Relaxed surfaces of KSbO2 (Pbcm)

Miller indices refer to the conventional cell with roughly a = 7.4 Å, b = 7.6 Å, c = 5.8 Å. A slab's termination, or an adsorbate's site, needn't be the most stable one. Unless it was free, the lattice is the bulk crystal's, which may come from another functional.

A (100) slab (8 K, 16 O and 8 Sb atoms), relaxed in r2SCAN+rVV10:
32
Lattice="5.6814 0 0 0 7.4622 0 0 0 28.5656" pbc="T T F"
Sb 1.42 4.524 7.768
Sb 4.261 6.669 7.768
O 0 5.597 8.672
O 2.841 5.597 8.672
O 4.261 0.584 9.04
O 1.42 3.147 9.04
K 1.42 0.625 9.627
K 4.261 3.106 9.627
K 1.42 4.36 11.434
K 4.261 6.833 11.434
O 4.261 4.312 12.016
O 1.42 6.881 12.016
O 0 1.866 12.394
O 2.841 1.866 12.394
Sb 1.42 0.792 13.291
Sb 4.261 2.939 13.291
Sb 1.42 4.523 15.275
Sb 4.261 6.67 15.275
O 0 5.597 16.172
O 2.841 5.597 16.172
O 4.261 0.581 16.549
O 1.42 3.15 16.549
K 1.42 0.629 17.132
K 4.261 3.102 17.132
K 1.42 4.357 18.939
K 4.261 6.837 18.939
O 4.261 4.315 19.525
O 1.42 6.878 19.525
O 0 1.866 19.893
O 2.841 1.866 19.893
Sb 1.42 0.793 20.797
Sb 4.261 2.938 20.797
